Relaxed structures from a DFT study of the aqueous cleavage of the Si-O bond of SiF3-OSiH3 (a cluster model of SiO2) by HO2⁻ (keeping its O-O bond); 3 further explicit waters

They can include metastable forms and fragments. Learned potentials proposed many of the starting structures.

The reactants' complex (3 F, 10 H, 6 O and 2 Si atoms, charge -1, singlet), relaxed in B3LYP-D4 in a continuum of water:
21
pbc="F F F"
F 1.912 -1.478 -0.663
Si 1.47 -1.455 0.86
F 2.609 -2.224 1.655
F 0.17 -2.351 0.983
O 1.258 -0.006 1.421
Si 1.161 1.597 1.838
O -1.118 -0.06 -0.988
O -2.157 0.583 -1.796
O -0.694 -2.254 -2.39
O -2.241 -0.099 1.391
O 0.937 1.485 -1.592
H 1.155 1.654 3.316
H -0.087 2.165 1.296
H 2.347 2.295 1.301
H -2.87 -0.078 -1.799
H -0.823 -1.42 -1.839
H 0.261 -2.409 -2.376
H -1.785 -0.071 0.492
H -2.294 0.826 1.67
H 0.151 0.907 -1.343
H 0.636 2.392 -1.439

The products' complex (3 F, 10 H, 6 O and 2 Si atoms, charge -1, singlet), relaxed in B3LYP-D4 in a continuum of water:
21
pbc="F F F"
F 0.575 2.819 1.234
Si 1.29 1.753 0.136
F 2.456 2.863 -0.188
F 2.018 0.675 -0.937
O 0.327 -1.881 -0.016
Si 0.355 -2.025 -1.665
O 1.484 0.729 1.488
O 2.194 -0.52 1.35
O -2.471 1.253 0.501
O -1.949 -1.322 1.187
O -0.114 1.795 -0.78
H 1.768 -2.212 -2.059
H -0.21 -0.824 -2.331
H -0.44 -3.205 -2.095
H -1.634 1.52 0.048
H 1.542 -1.08 0.846
H -2.163 -0.369 1.001
H -1.842 -1.377 2.149
H -0.545 -1.681 0.445
H -2.552 1.854 1.257
H -0.09 1.232 -1.569

An intermediate (3 F, 10 H, 6 O and 2 Si atoms, charge -1, singlet), relaxed in B3LYP-D4 in a continuum of water:
21
pbc="F F F"
F -2.613 -0.383 1.835
Si -1.662 0.148 0.606
F -0.594 -1.175 0.952
F -2.748 1.44 0.362
O -0.424 1.208 0.992
Si -0.418 2.852 1.204
O -0.215 -2.439 -1.806
O 0.112 -3.213 -0.633
O 1.931 -0.915 -2.057
O -1.91 -0.369 -0.944
O 2.135 0.246 0.407
H -0.733 3.565 -0.057
H 0.957 3.205 1.627
H -1.372 3.257 2.263
H 1.224 0.505 0.672
H 2.405 -0.414 1.063
H 0.622 -1.901 -1.954
H -1.366 -1.129 -1.242
H 2.753 -1.402 -2.22
H -0.129 -2.586 0.089
H 2.045 -0.502 -1.161

An intermediate (3 F, 10 H, 6 O and 2 Si atoms, charge -1, singlet), relaxed in B3LYP-D4 in a continuum of water:
21
pbc="F F F"
F 0.187 -1.306 2.485
Si -0.473 -1.622 0.979
F -0.993 -3.085 1.516
F -1.262 -1.922 -0.503
O 1.013 -1.553 0.25
Si 1.561 -1.691 -1.298
O -1.508 -0.254 1.03
O -1.436 0.682 2.122
O 0.879 1.869 1.502
O 0.56 2.296 -1.17
O -1.943 1.201 -1.247
H 3.033 -1.52 -1.251
H 0.984 -0.64 -2.172
H 1.249 -3.025 -1.865
H -0.575 1.158 1.937
H 0.839 2.01 0.52
H 1.602 1.238 1.637
H -0.35 1.917 -1.274
H 1.127 1.738 -1.723
H -2.625 1.859 -1.042
H -1.867 0.648 -0.433

An intermediate (3 F, 10 H, 6 O and 2 Si atoms, charge -1, singlet), relaxed in B3LYP-D4 in a continuum of water:
21
pbc="F F F"
F -1.883 -1.389 -0.801
Si -1.067 -0.041 -0.178
F -1.446 -0.492 1.396
F -2.435 0.926 -0.354
O -0.394 0.355 -1.718
Si -0.731 -0.125 -3.246
O -0.123 1.28 0.601
O 0.518 2.235 -0.285
O 1.37 1.166 2.813
O 1.565 -1.494 2.404
O 0.471 -1.235 0.039
H 0.046 0.741 -4.168
H -0.33 -1.537 -3.478
H -2.174 0.016 -3.568
H 0.791 1.25 2.007
H 1.002 -1.993 3.014
H 1.517 -0.549 2.71
H 0.823 1.465 3.554
H 0.864 -1.347 0.964
H 1.205 -1.009 -0.555
H 0.409 1.777 -1.154

An intermediate (3 F, 10 H, 6 O and 2 Si atoms, charge -1, singlet), relaxed in B3LYP-D4 in a continuum of water:
21
pbc="F F F"
F 0.53 1.082 1.382
Si 1.45 0.02 0.445
F 2.203 -0.918 -0.742
F 2.372 -0.539 1.701
O 0.154 -1.104 0.519
Si -0.017 -2.578 -0.194
O 0.148 0.726 -1.378
O 0.805 1.79 -2.095
O -2.27 -0.176 1.421
O -2.068 1.794 -0.443
O 2.42 1.343 -0.088
H -0.098 -2.49 -1.673
H 1.082 -3.505 0.175
H -1.295 -3.142 0.308
H -0.698 1.164 -1.041
H -1.358 -0.491 1.206
H -2.215 0.16 2.328
H 1.602 1.887 -1.505
H -2.8 1.738 -1.075
H 2.325 2.114 0.489
H -2.272 1.125 0.261

An intermediate (3 F, 10 H, 6 O and 2 Si atoms, charge -1, singlet), relaxed in B3LYP-D4 in a continuum of water:
21
pbc="F F F"
F 0.547 -1.993 -0.594
Si -0.043 -1.297 0.817
F 0.676 -2.436 1.833
F -1.46 -2.221 0.723
O -0.921 -0.008 -0.333
Si -1.996 1.166 0.225
O 1.703 0.583 1.869
O 1.455 -0.291 0.735
O 2.33 0.942 -1.466
O -0.664 -0.3 2.095
O 0.008 0.382 -2.691
H -3.118 0.544 0.951
H -1.319 2.203 1.028
H -2.508 1.791 -1.02
H 2.041 0.484 -0.628
H 0.067 -0.423 -3.229
H -0.581 0.081 -1.297
H 0.94 0.579 -2.399
H 3.127 0.471 -1.751
H -1.111 -0.783 2.803
H 0.828 0.526 2.33
